Relaxed point defects in Mg2TiO4 (P4122)

Each is one defect in a periodic cell, named by the atoms that it adds and removes. Nearby atoms may have rearranged, and its site needn't be the most stable one. Unless it was free, the lattice is the bulk crystal's, which may come from another functional.

One interstitial Ti atom (Mg32O64Ti17, charge +3, atomic moments summing to 0.9 μB), loosely relaxed in r2SCAN:
113
Lattice="5.9777 5.9777 -8.396 5.9777 -5.9777 -8.396 -5.9777 5.9777 -8.396" pbc="T T T"
O 4.363 3.088 -21.116
Mg 5.963 4.49 -21.067
O 4.373 5.82 -21.007
O 7.521 3.05 -20.941
Mg 4.463 7.47 -19.908
O 6.185 4.407 -19.057
Ti 7.387 2.942 -19.009
O 2.864 4.421 -18.959
O 6.102 1.564 -18.868
O 8.864 1.56 -18.766
O 2.85 1.593 -18.711
O 2.875 7.503 -18.717
Mg 4.63 4.464 -18.047
O 7.555 2.905 -16.974
O 1.553 8.804 -16.871
O 1.557 0.192 -16.765
O 4.414 0.188 -16.784
O 7.533 0.162 -16.821
O 10.352 0.184 -16.772
Ti 8.903 1.406 -16.829
Mg 5.966 1.55 -16.809
O 1.505 3.019 -16.848
O 1.512 5.992 -16.781
Ti 3.001 7.479 -16.768
Ti 3.006 1.396 -16.734
O 4.313 3.025 -16.651
O 4.293 5.956 -16.738
Ti 0.163 4.514 -16.475
Mg 2.803 4.488 -16.339
Mg 7.481 4.438 -15.716
Mg 1.472 10.445 -15.741
O 3.122 1.553 -14.816
O 9.029 1.576 -14.837
O 3.107 7.496 -14.826
Mg 4.527 -0.016 -14.704
Mg 10.443 -0.019 -14.714
O -0.211 1.565 -14.693
O 5.845 1.552 -14.75
O -0.198 7.53 -14.695
Ti -1.443 8.938 -14.688
O -0.205 10.374 -14.705
Ti -1.541 2.908 -14.585
Ti 4.618 2.968 -14.563
O -0.228 4.435 -14.641
O 5.859 4.387 -14.604
Mg 4.546 5.97 -14.607
O 9.025 -1.554 -14.542
O 3.175 4.409 -14.469
Mg 1.489 1.55 -13.693
Mg 1.491 7.407 -13.685
Mg 7.457 1.49 -13.613
Ti 2.937 -1.398 -12.714
O 1.545 -0.153 -12.68
O -1.556 3.081 -12.687
O 4.458 3.058 -12.675
Mg 5.945 -1.478 -12.583
Ti 8.959 -1.406 -12.606
O 4.399 -0.179 -12.63
Mg -0.005 4.49 -12.575
Ti 2.977 4.571 -12.557
O -1.58 5.81 -12.564
O 4.422 5.805 -12.553
O 7.502 -0.174 -12.543
Mg 5.982 4.501 -12.527
Ti -3.017 4.579 -12.53
O 1.56 5.803 -12.539
O 7.466 -2.886 -12.418
O 1.549 3.074 -12.439
O 7.532 3.073 -12.414
Mg 4.477 1.463 -11.52
Mg -1.539 7.479 -11.529
Mg 4.484 7.47 -11.527
O 2.775 -1.563 -10.778
Mg 1.474 -0.001 -10.564
O -3.106 4.408 -10.572
O 2.864 4.389 -10.593
Ti 7.405 -3.036 -10.53
Mg 7.459 0.013 -10.511
O 0.145 1.523 -10.454
Ti 1.407 2.962 -10.517
Ti 7.375 2.972 -10.492
O 0.153 4.372 -10.479
O 6.136 4.396 -10.451
Mg 1.451 5.95 -10.491
O 6.125 -4.405 -10.418
O 6.129 1.549 -10.439
Mg -4.513 5.966 -10.433
O 6.075 -1.56 -10.303
O 2.897 1.499 -10.345
Mg 4.167 -1.508 -9.585
Mg -1.504 4.452 -9.422
Mg 4.452 4.462 -9.422
O 1.571 2.811 -8.506
Mg 5.949 -4.508 -8.357
O 1.593 0.084 -8.444
Mg -0.01 1.378 -8.4
Ti 2.936 1.421 -8.399
Mg 5.953 1.5 -8.377
O 4.536 0.007 -8.325
O -1.556 2.794 -8.291
O 4.392 2.844 -8.258
O 4.547 -2.943 -8.233
Mg 1.493 4.445 -7.363
O 3.058 1.529 -6.433
O -0.143 1.528 -6.336
O -0.159 4.38 -6.296
Mg 4.401 0.023 -6.211
Ti -1.393 2.951 -6.246
O -2.866 4.393 -6.236
O 3.052 -1.571 -6.094
Mg 1.49 1.492 -5.231
O -1.541 3.07 -4.341
O 1.561 -0.141 -4.109

O in place of one Mg atom (Mg31O65Ti16, charge +2), loosely relaxed in r2SCAN:
112
Lattice="5.9777 5.9777 -8.396 5.9777 -5.9777 -8.396 -5.9777 5.9777 -8.396" pbc="T T T"
Mg 4.468 5.93 -23.06
O 4.425 3.091 -21.119
Mg 5.97 4.471 -20.968
Ti 2.991 4.57 -20.969
O 4.427 5.83 -21.007
O 7.547 3.043 -20.833
O 2.892 4.434 -19.023
O 6.171 1.534 -18.864
Ti 7.41 2.986 -18.899
O 6.146 4.377 -18.876
O 2.897 1.568 -18.755
O 2.874 7.561 -18.756
O 8.909 1.498 -18.745
Mg 4.468 4.485 -17.844
O 7.596 2.848 -16.907
O 1.569 2.89 -16.909
O 1.545 8.886 -16.922
O 7.589 0.121 -16.819
O 1.57 0.177 -16.798
O 4.44 0.152 -16.781
Ti 3.005 1.42 -16.796
Ti 8.987 1.383 -16.819
Mg 6.004 1.468 -16.795
O 1.561 6.147 -16.804
O 4.405 6.14 -16.782
Ti 2.98 7.409 -16.79
Mg 0.008 7.472 -16.773
O 10.457 0.158 -16.716
O 4.472 2.903 -16.673
Mg 7.422 4.474 -15.786
Mg 1.489 4.479 -15.732
O 3.202 1.58 -14.885
O 9.156 1.561 -14.792
O 3.098 7.53 -14.825
Mg 4.504 0.001 -14.683
O 5.864 1.579 -14.709
Ti 4.575 2.972 -14.73
O -0.207 4.433 -14.678
O 5.824 4.43 -14.662
Mg -1.482 6.039 -14.652
Mg 4.517 5.991 -14.742
O -0.154 7.557 -14.706
Ti -1.407 8.987 -14.678
O -0.156 10.397 -14.657
O 3.095 4.434 -14.554
O 3.099 -1.555 -14.542
O 9.072 -1.56 -14.544
O 0.025 1.67 -14.478
O 1.167 1.734 -13.69
Mg 7.515 1.514 -13.62
Mg 1.511 7.454 -13.648
O 1.205 2.776 -12.89
O 4.436 -2.876 -12.727
O -1.611 3.123 -12.739
O 4.39 3.122 -12.73
Mg 5.984 -1.469 -12.582
Ti 3.007 -1.41 -12.59
O 4.413 -0.151 -12.605
O 7.557 -0.147 -12.566
Mg -0.082 4.536 -12.621
Mg 6.013 4.486 -12.608
Ti 3.135 4.651 -12.64
O 1.562 5.725 -12.608
O -1.595 5.852 -12.611
O 4.452 5.877 -12.625
O 1.548 -0.265 -12.468
O 7.544 3.114 -12.45
Ti -3.019 4.596 -12.474
O 7.547 -2.872 -12.449
Mg 4.434 1.517 -11.563
Mg -1.504 1.517 -11.542
Mg -1.488 7.502 -11.52
O 2.85 4.325 -10.715
O 2.914 -1.597 -10.597
O 0.173 4.355 -10.597
O -3.085 4.456 -10.6
O 6.148 -4.396 -10.477
Ti 7.423 -2.974 -10.494
O 6.154 -1.563 -10.507
Mg 1.484 -0.011 -10.472
Mg 7.459 0.012 -10.485
O 0.165 1.577 -10.461
O 6.106 1.577 -10.469
Ti 7.352 2.975 -10.472
O 6.119 4.425 -10.521
Mg 1.484 5.944 -10.531
O 2.86 1.58 -10.348
Ti 1.427 2.961 -10.282
Mg 4.512 -1.526 -9.437
Mg -1.475 4.467 -9.439
Mg 4.464 4.469 -9.444
Mg 6.013 -4.48 -8.457
O 1.511 2.915 -8.473
O 4.421 0.14 -8.358
O 1.566 0.168 -8.417
Ti 3.037 1.369 -8.362
Mg -0.024 1.456 -8.366
O -1.553 2.888 -8.257
O 4.396 2.883 -8.257
O 4.491 -3.118 -8.212
Mg -4.464 4.502 -7.319
Mg 1.496 4.504 -7.274
O 3.081 1.556 -6.433
Ti 4.344 -2.804 -6.3
O -0.15 1.571 -6.316
Ti -1.417 2.996 -6.291
O -0.161 4.422 -6.255
O 3.045 -1.504 -6.195
Mg 1.501 1.521 -5.236
O 1.557 -0.138 -4.159
Mg -1.471 1.562 -3.139
Mg 1.465 0.016 -2.075

O in place of one Mg atom (Mg31O65Ti16, charge -2), loosely relaxed in r2SCAN:
112
Lattice="5.9777 5.9777 -8.396 5.9777 -5.9777 -8.396 -5.9777 5.9777 -8.396" pbc="T T T"
Mg 4.564 6.021 -22.969
O 4.447 3.093 -21.118
Mg 5.987 4.507 -20.957
O 4.437 5.828 -20.97
O 7.541 3.13 -20.868
Ti 2.977 4.551 -20.948
O 2.911 4.456 -19.024
O 6.11 1.606 -18.897
Ti 7.388 3.002 -18.872
O 6.141 4.455 -18.903
Mg 1.501 5.983 -18.885
O 8.793 1.615 -18.837
O 2.887 1.551 -18.747
O 2.915 7.533 -18.744
Mg 4.476 4.492 -17.837
O 7.512 0.218 -16.862
Ti 9.069 1.434 -16.853
O 7.526 2.894 -16.944
O 1.691 2.955 -16.95
O 1.57 8.857 -16.918
O 1.7 0.046 -16.828
O 4.449 0.191 -16.758
Ti 2.891 1.388 -16.776
Mg 5.978 1.496 -16.8
O 1.586 6.146 -16.802
O 4.431 6.151 -16.756
Ti 3.006 7.413 -16.779
Mg 0.015 7.466 -16.788
O 4.489 2.93 -16.637
Mg 1.516 4.476 -15.743
Mg 1.515 10.428 -15.721
O 3.108 1.574 -14.81
O 9.107 1.558 -14.846
Ti -1.36 2.964 -14.755
O 3.1 7.549 -14.816
Mg 4.511 0.02 -14.709
O 5.845 1.585 -14.692
Ti 4.577 2.996 -14.737
O -0.139 4.444 -14.682
O 5.842 4.431 -14.665
Mg -1.477 5.99 -14.688
Mg 4.513 5.996 -14.687
O -0.145 7.554 -14.711
Ti -1.416 8.993 -14.68
O 3.113 -1.544 -14.56
O -0.172 1.596 -14.551
O 3.102 4.446 -14.562
O -0.126 10.387 -14.631
O 9.083 -1.572 -14.521
Mg 7.528 1.513 -13.667
Mg 1.533 1.523 -13.635
Mg 1.507 7.5 -13.629
O 4.43 -2.879 -12.732
O -1.565 3.125 -12.713
O 4.425 3.113 -12.716
Mg 6 -1.478 -12.581
Ti 3.003 -1.406 -12.589
O 1.589 -0.136 -12.568
O 4.435 -0.143 -12.623
O 7.557 -0.127 -12.571
Mg -0.007 4.495 -12.61
Mg 5.995 4.498 -12.607
Ti -2.964 4.564 -12.616
Ti 3.002 4.561 -12.609
O -1.551 5.845 -12.612
O 1.563 5.828 -12.579
O 4.412 5.829 -12.621
O 7.581 -2.829 -12.483
O 1.561 3.106 -12.452
O 7.546 3.08 -12.466
Mg -1.483 1.532 -11.553
Mg 4.502 1.515 -11.553
Mg -1.532 7.491 -11.538
Mg 4.453 7.474 -11.53
O 2.896 -1.516 -10.641
O -3.09 4.411 -10.622
O 2.874 4.438 -10.641
O 6.143 -1.533 -10.51
Mg 1.497 0.026 -10.492
O 0.169 1.586 -10.461
O 6.155 1.567 -10.468
Ti 1.421 3.016 -10.489
Ti 7.441 3 -10.509
O 0.149 4.423 -10.518
O 6.148 4.378 -10.546
Mg 1.461 6.007 -10.504
Ti 7.362 -3.022 -10.431
O 2.909 1.579 -10.358
Mg 4.483 -1.48 -9.463
Mg 4.488 4.408 -9.522
Mg -1.518 4.521 -9.426
O 4.732 6.483 -9.104
O 1.572 2.913 -8.526
O 1.578 0.176 -8.418
O 4.424 0.167 -8.374
Ti 3.01 1.436 -8.381
Mg 0.014 1.506 -8.385
O -1.542 2.911 -8.254
O 4.448 2.866 -8.266
O 4.261 -2.962 -8.224
O 4.032 5.654 -8.058
Mg 1.532 -1.501 -7.356
Mg 1.567 4.546 -7.379
O 3.087 1.567 -6.425
O -0.139 1.583 -6.31
Ti -1.39 3.019 -6.286
O -0.12 4.428 -6.284
O 3.079 -1.506 -6.142
Mg 1.505 1.523 -5.197
O 1.574 -0.162 -4.169
O 0.225 1.614 -2.338
Mg 1.426 0.019 -2.065

O in place of one Mg atom (Mg31O65Ti16, charge -4), loosely relaxed in r2SCAN:
112
Lattice="5.9777 5.9777 -8.396 5.9777 -5.9777 -8.396 -5.9777 5.9777 -8.396" pbc="T T T"
Mg 5.154 6.11 -23.409
Mg 5.969 4.458 -20.998
O 4.423 5.757 -20.994
O 7.544 3.096 -20.87
O 2.893 4.436 -19.052
O 6.104 1.597 -18.882
O 6.129 4.432 -18.936
O 8.842 1.572 -18.772
Ti 7.396 2.998 -18.848
O 2.895 7.504 -18.807
O 2.831 1.546 -18.739
Mg 4.452 4.519 -17.878
O 7.491 2.936 -16.954
O 1.529 8.822 -16.957
O 1.661 2.899 -16.9
O 10.305 0.045 -16.803
O 7.513 0.195 -16.832
Ti 9.063 1.384 -16.778
Mg 5.958 1.524 -16.785
O 1.56 6.131 -16.832
O 4.401 6.176 -16.79
Ti 2.954 7.435 -16.839
O 4.476 0.264 -16.613
Ti 2.64 1.164 -16.556
O 4.522 3.025 -16.621
Mg 1.472 4.467 -15.758
Mg 7.424 4.509 -15.767
O 1.202 0.525 -15.474
O 9.044 1.58 -14.869
Ti 4.571 3.032 -14.79
O -0.194 7.519 -14.758
O 3.06 7.56 -14.844
O 3.242 1.645 -14.668
O 5.886 1.655 -14.686
O -0.189 4.471 -14.701
Mg 4.46 6.022 -14.706
Ti -1.49 8.974 -14.697
O -0.129 10.268 -14.676
Mg 4.581 0.072 -14.638
O 3.054 4.48 -14.565
O 5.813 4.52 -14.645
O 3.119 -1.55 -14.54
O -0.382 1.766 -14.086
Mg 1.51 1.468 -13.729
Mg 7.515 1.504 -13.662
Mg 1.456 7.49 -13.666
O -1.675 3.241 -12.705
O 4.384 3.171 -12.675
O -1.552 9.032 -12.748
Ti 2.981 -1.421 -12.6
Ti 8.961 -1.411 -12.62
O 1.573 -0.166 -12.56
O 4.434 -0.165 -12.593
O 7.534 -0.147 -12.598
Mg -0.061 4.54 -12.625
Mg 5.93 4.523 -12.625
Ti 2.968 4.55 -12.62
O 1.512 5.843 -12.572
O -1.621 5.903 -12.646
O 4.352 5.864 -12.62
O 7.545 -2.874 -12.467
Mg 5.995 -1.527 -12.548
O 1.519 3.117 -12.464
O 7.438 3.087 -12.519
Mg -1.471 1.545 -11.724
Mg 4.457 1.529 -11.58
Mg -1.57 7.511 -11.496
Mg 4.449 7.496 -11.537
O -3.091 4.26 -10.82
O 2.885 -1.547 -10.63
Ti 7.395 2.979 -10.578
O 2.818 4.447 -10.624
O 6.104 4.391 -10.559
O 6.132 -1.57 -10.494
Mg 1.46 0.025 -10.527
Mg 7.457 -0.038 -10.512
O 6.12 1.537 -10.505
O 0.118 1.587 -10.513
Ti 1.325 3.059 -10.521
O 0.059 4.445 -10.502
Mg 1.445 6.011 -10.492
Ti 7.395 -3.086 -10.397
O 2.863 1.574 -10.392
Mg 4.481 -1.528 -9.455
Mg 4.442 4.433 -9.51
Mg -1.811 4.664 -9.347
O -3.718 5.477 -8.902
O 1.516 2.911 -8.556
O 1.52 0.182 -8.465
O 4.376 0.161 -8.423
Ti 2.964 1.433 -8.449
Mg -0.04 1.527 -8.433
Mg 5.958 1.484 -8.423
O -1.6 2.947 -8.274
O 4.391 2.872 -8.306
O 4.32 -3.052 -8.241
Mg -4.442 4.535 -7.376
Mg 1.493 4.517 -7.383
O 3.039 1.529 -6.477
O -0.175 1.598 -6.353
Ti 4.496 -2.953 -6.328
Mg 4.458 0.022 -6.336
Ti -1.435 3.029 -6.317
O -0.14 4.419 -6.254
O 3.031 -1.495 -6.216
O 3.043 4.313 -6.182
Mg 1.47 1.544 -5.247
Ti 2.961 -1.375 -4.263
O -1.558 3.086 -4.338
O 1.496 -0.125 -4.203
Mg 1.423 0.013 -2.179
O 0.163 1.564 -2.213

O in place of one Mg atom (Mg31O65Ti16, charge +1, atomic moments summing to 0.9 μB), loosely relaxed in r2SCAN:
112
Lattice="5.9777 5.9777 -8.396 5.9777 -5.9777 -8.396 -5.9777 5.9777 -8.396" pbc="T T T"
Mg 4.489 5.954 -23.046
O 4.432 3.091 -21.12
Mg 5.985 4.474 -20.963
Ti 2.992 4.568 -20.963
O 4.429 5.83 -20.998
O 7.553 3.019 -20.83
O 2.9 4.439 -19.018
O 6.173 1.524 -18.864
Ti 7.428 2.976 -18.908
O 6.152 4.363 -18.874
O 2.893 1.573 -18.753
O 2.871 7.561 -18.761
O 8.914 1.473 -18.742
Mg 4.478 4.475 -17.845
O 7.599 2.837 -16.902
O 1.571 2.894 -16.903
O 1.543 8.889 -16.921
O 4.45 0.141 -16.785
O 7.594 0.103 -16.822
O 1.571 0.174 -16.795
Ti 3.019 1.41 -16.75
Ti 8.982 1.38 -16.818
Mg 0.04 1.502 -16.823
Mg 6.012 1.459 -16.802
O 4.404 6.132 -16.792
O 1.563 6.151 -16.805
Ti 2.994 7.417 -16.788
Mg 0.008 7.472 -16.772
O 10.459 0.156 -16.708
O 4.481 2.9 -16.68
Mg 7.418 4.468 -15.788
Mg 1.485 4.484 -15.729
O 3.238 1.57 -14.891
O 9.147 1.558 -14.794
Mg 4.528 5.979 -14.751
O 3.101 7.519 -14.827
Mg 4.526 -0.007 -14.68
O 5.887 1.572 -14.714
Ti 4.576 2.943 -14.73
O 5.828 4.427 -14.665
O -0.223 4.459 -14.691
Mg -1.493 6.05 -14.655
O -0.155 7.563 -14.71
Ti -1.406 8.996 -14.68
O -0.148 10.399 -14.655
O 3.097 4.442 -14.561
O 3.112 -1.567 -14.55
O 9.084 -1.55 -14.544
O -0.057 1.714 -14.513
O 1.096 1.797 -13.691
Mg 7.521 1.516 -13.621
Mg 1.513 7.448 -13.65
O 1.16 2.858 -12.879
O -1.629 3.139 -12.738
O 4.392 3.122 -12.723
Ti 3.12 4.642 -12.656
Mg 5.982 -1.477 -12.571
Ti 2.979 -1.378 -12.591
O 4.433 -0.153 -12.6
O 7.561 -0.145 -12.562
Mg -0.086 4.548 -12.625
Mg 6.01 4.486 -12.619
O 1.558 5.732 -12.608
O -1.602 5.863 -12.611
O 4.445 5.871 -12.627
O 1.574 -0.288 -12.464
Ti -3.024 4.601 -12.476
O 7.555 -2.873 -12.449
O 7.537 3.113 -12.447
Mg 4.43 1.513 -11.568
Mg -1.505 1.526 -11.549
Mg -1.489 7.507 -11.507
O 2.843 4.322 -10.721
O 2.917 -1.617 -10.585
O 0.161 4.358 -10.597
O -3.092 4.457 -10.597
O 6.147 -4.394 -10.462
Ti 7.438 -2.988 -10.478
O 6.161 -1.564 -10.501
Mg 1.487 -0.025 -10.481
Mg 7.457 0.008 -10.481
O 0.159 1.57 -10.458
O 6.103 1.579 -10.468
Ti 7.349 2.981 -10.473
O 6.114 4.427 -10.524
Mg 1.483 5.939 -10.533
O 2.857 1.577 -10.348
Ti 1.412 2.96 -10.308
Mg 4.456 4.477 -9.45
Mg 4.512 -1.53 -9.444
Mg -1.481 4.464 -9.436
O 1.511 2.912 -8.488
O 4.42 0.143 -8.366
O 1.567 0.166 -8.423
Ti 3.034 1.368 -8.364
Mg -0.027 1.454 -8.369
O -1.553 2.88 -8.264
O 4.397 2.889 -8.264
O 4.481 -3.115 -8.222
Mg -4.454 4.508 -7.315
Mg 1.505 4.493 -7.273
O 3.076 1.566 -6.435
Ti 4.348 -2.802 -6.311
O -0.143 1.56 -6.326
Ti -1.415 2.99 -6.262
O -0.146 4.409 -6.254
O 3.034 -1.491 -6.191
Mg 1.497 1.519 -5.235
O -1.515 3.074 -4.338
O 1.549 -0.132 -4.151
Mg -1.468 1.554 -3.132
Mg 1.467 0.022 -2.062

O in place of one Mg atom (Mg31O65Ti16, charge -1, atomic moments summing to 0.9 μB), loosely relaxed in r2SCAN:
112
Lattice="5.9777 5.9777 -8.396 5.9777 -5.9777 -8.396 -5.9777 5.9777 -8.396" pbc="T T T"
Mg 4.565 6.01 -22.957
O 4.424 3.086 -21.11
Mg 5.969 4.53 -20.963
O 4.421 5.83 -20.967
O 7.51 3.107 -20.877
Ti 2.969 4.546 -20.946
Ti 7.353 3.011 -18.986
O 2.903 4.458 -19.034
O 6.12 1.589 -18.876
O 6.123 4.45 -18.913
O 2.88 1.553 -18.757
O 8.803 1.673 -18.787
O 2.907 7.533 -18.756
Mg 4.46 4.492 -17.833
O 1.684 2.956 -16.949
O 7.465 2.958 -16.912
O 1.559 8.86 -16.93
O 1.705 0.051 -16.839
O 4.447 0.187 -16.761
O 7.605 0.221 -16.81
Ti 2.891 1.398 -16.784
Mg 5.949 1.484 -16.805
Ti 8.869 1.715 -16.775
O 1.577 6.144 -16.811
O 4.42 6.155 -16.758
Ti 2.99 7.41 -16.787
Mg 0.009 7.458 -16.791
O 4.48 2.928 -16.636
Mg 1.525 4.48 -15.751
Mg 1.494 10.433 -15.73
O 9.126 1.504 -14.875
O 3.114 1.575 -14.811
O 3.092 7.551 -14.821
Mg 4.514 0.021 -14.721
O 5.852 1.587 -14.706
Ti -1.304 2.965 -14.719
Ti 4.578 2.998 -14.734
O -0.121 4.434 -14.672
O 5.827 4.446 -14.653
Mg -1.481 5.978 -14.693
Mg 4.499 5.998 -14.684
O -0.157 7.539 -14.718
Ti -1.41 8.985 -14.662
O 3.099 -1.539 -14.552
O 9.122 -1.527 -14.571
O 3.096 4.444 -14.557
O -0.11 10.354 -14.587
O -0.154 1.588 -14.532
Mg 7.525 1.497 -13.665
Mg 1.496 7.478 -13.654
Mg 1.552 1.526 -13.62
O 4.411 -2.868 -12.726
O -1.551 3.12 -12.731
O 4.421 3.112 -12.714
Mg 6 -1.48 -12.587
Ti 3.011 -1.377 -12.596
O 1.582 -0.134 -12.559
O 4.429 -0.141 -12.628
O 7.551 -0.135 -12.579
Mg 0.002 4.52 -12.582
Mg 5.992 4.502 -12.612
Ti 2.997 4.565 -12.61
O -1.552 5.839 -12.619
O 1.573 5.843 -12.553
O 4.403 5.836 -12.611
O 7.564 -2.838 -12.485
O 7.559 3.073 -12.481
O 1.555 3.114 -12.447
Mg -1.484 1.531 -11.554
Mg 4.494 1.512 -11.559
Mg -1.531 7.478 -11.532
Mg 4.449 7.488 -11.532
O 2.876 -1.526 -10.639
O -3.084 4.408 -10.639
O 2.875 4.427 -10.631
O 6.169 4.389 -10.577
O 6.131 -1.544 -10.52
Mg 1.489 0.026 -10.487
Mg 7.465 0.001 -10.495
O 0.163 1.59 -10.463
O 6.14 1.574 -10.473
Ti 1.41 3.019 -10.483
Ti 7.445 2.987 -10.523
O 0.156 4.44 -10.496
Mg 1.506 6.005 -10.468
Ti 7.349 -3.03 -10.424
O 2.906 1.584 -10.356
Mg 4.518 4.269 -9.601
Mg 4.48 -1.466 -9.472
Mg -1.525 4.519 -9.427
O 4.329 6.325 -9.091
O 1.566 2.919 -8.518
O 1.56 0.186 -8.421
O 4.407 0.166 -8.371
Ti 2.996 1.437 -8.377
Mg 0.002 1.511 -8.389
O -1.554 2.91 -8.256
O 4.434 2.861 -8.256
O 4.293 -2.972 -8.233
O 4.957 5.625 -8.13
Mg 1.501 -1.429 -7.312
Mg 1.542 4.529 -7.344
O 3.082 1.564 -6.42
O -0.151 1.585 -6.308
Ti -1.404 3.011 -6.294
O -0.139 4.425 -6.276
O 3.089 -1.537 -6.157
Mg 1.499 1.523 -5.205
Ti 3.007 -1.412 -4.23
O 1.578 -0.161 -4.186
O 0.202 1.59 -2.282
Mg 1.45 0.014 -2.08

O in place of one Mg atom (Mg31O65Ti16, charge -3, atomic moments summing to 0.9 μB), loosely relaxed in r2SCAN:
112
Lattice="5.9777 5.9777 -8.396 5.9777 -5.9777 -8.396 -5.9777 5.9777 -8.396" pbc="T T T"
Mg 4.549 5.996 -23.13
Mg 5.959 4.489 -20.992
O 4.393 5.796 -21.014
O 7.531 3.106 -20.877
O 2.894 4.459 -19.046
O 6.106 1.591 -18.899
Ti 7.381 2.999 -18.857
O 6.113 4.435 -18.936
O 8.843 1.569 -18.787
O 2.882 7.524 -18.779
O 2.841 1.56 -18.743
Mg 4.447 4.491 -17.848
O 7.473 2.939 -16.964
O 1.7 2.969 -16.933
O 1.522 8.84 -16.937
O 10.266 0.044 -16.764
O 7.507 0.189 -16.846
Ti 9.063 1.385 -16.816
Mg 5.979 1.512 -16.791
O 1.551 6.145 -16.82
O 4.395 6.163 -16.78
Ti 2.959 7.427 -16.816
O 4.484 0.236 -16.668
Ti 2.797 1.3 -16.66
O 4.469 2.947 -16.634
O 1.32 0.564 -15.712
Mg 1.488 4.489 -15.742
O 9.041 1.544 -14.856
Ti -1.429 2.977 -14.761
Ti 4.584 3.021 -14.765
O 3.067 7.557 -14.836
Mg 4.561 0.056 -14.658
O 3.238 1.649 -14.693
O 5.88 1.634 -14.694
O -0.176 4.446 -14.697
O 5.824 4.499 -14.664
Mg 4.474 6.015 -14.699
O -0.184 7.537 -14.737
Ti -1.461 8.973 -14.69
O -0.177 10.344 -14.657
O 9.061 -1.566 -14.575
O 3.076 4.475 -14.566
O 3.109 -1.546 -14.549
O -0.332 1.639 -14.322
Mg 1.508 1.443 -13.765
Mg 7.508 1.51 -13.649
Mg 1.472 7.485 -13.648
O 4.415 -2.88 -12.74
O -1.632 3.17 -12.719
O 4.41 3.159 -12.695
O -1.569 9.049 -12.737
Mg 5.979 -1.504 -12.56
Ti 2.973 -1.417 -12.602
Ti 8.928 -1.429 -12.577
O 1.565 -0.156 -12.577
O 4.422 -0.156 -12.603
O 7.524 -0.143 -12.581
Mg -0.043 4.509 -12.626
Ti 2.984 4.548 -12.622
Mg 5.955 4.515 -12.626
O 1.527 5.825 -12.577
O -1.599 5.868 -12.64
O 4.373 5.854 -12.622
O 7.542 -2.859 -12.479
O 1.531 3.088 -12.477
O 7.48 3.091 -12.49
Mg -1.503 1.533 -11.63
Mg 4.459 1.532 -11.577
Mg 4.446 7.501 -11.554
Mg -1.563 7.495 -11.517
O -3.077 4.326 -10.747
O 6.139 -4.387 -10.625
O 2.875 -1.539 -10.637
O 2.836 4.431 -10.638
O 6.102 4.41 -10.554
O 6.124 -1.55 -10.501
Mg 1.465 0.02 -10.521
Mg 7.447 -0.007 -10.502
O 0.126 1.575 -10.495
O 6.119 1.567 -10.492
Ti 1.359 3.025 -10.531
Ti 7.39 3.01 -10.533
O 0.087 4.425 -10.512
Mg 1.451 5.998 -10.498
Ti 7.364 -3.046 -10.397
O 2.87 1.57 -10.382
Mg 4.466 -1.505 -9.457
Mg 4.446 4.451 -9.487
Mg -1.666 4.598 -9.38
O -3.827 5.541 -8.86
O 1.535 0.18 -8.451
O 1.53 2.908 -8.549
O 4.382 0.169 -8.402
Ti 2.963 1.442 -8.427
Mg -0.029 1.516 -8.421
Mg 5.955 1.489 -8.414
O 4.286 -3.032 -8.257
O -1.586 2.929 -8.271
O 4.4 2.881 -8.287
Mg 1.478 -1.477 -7.367
Mg 1.51 4.521 -7.381
Mg -4.489 4.514 -7.33
O 3.049 1.556 -6.456
Mg 4.465 0.008 -6.323
O -0.173 1.595 -6.342
Ti -1.429 3.029 -6.313
O -0.14 4.422 -6.266
O 3.048 -1.514 -6.195
Mg 1.473 1.532 -5.243
Ti 2.983 -1.417 -4.254
O 1.527 -0.139 -4.209
Mg 1.409 0.042 -2.2
